Relaxed structures: AlAs/GaAs on AlP0.8125Sb0.1875(001)

Each layer is strained to the substrate's lattice, and an alloy is one quasirandom cell.

A superlattice of the two layers (Al6As12Ga6), relaxed in r2SCAN:
24
Lattice="3.9563 0 0 0 3.9563 0 0 0 34.289" pbc="T T T"
Al 0 0 0.724
As 1.978 0 2.155
Al 1.978 1.978 3.587
As 0 1.978 5.019
Al 0 0 6.45
As 1.978 0 7.882
Al 1.978 1.978 9.314
As 0 1.978 10.746
Al 0 0 12.179
As 1.978 0 13.611
Al 1.978 1.978 15.042
As 0 1.978 16.469
Ga 0 0 17.9
As 1.978 0 19.326
Ga 1.978 1.978 20.751
As 0 1.978 22.177
Ga 0 0 23.602
As 1.978 0 25.028
Ga 1.978 1.978 26.454
As 0 1.978 27.879
Ga 0 0 29.305
As 1.978 0 30.73
Ga 1.978 1.978 32.155
As 0 1.978 33.586
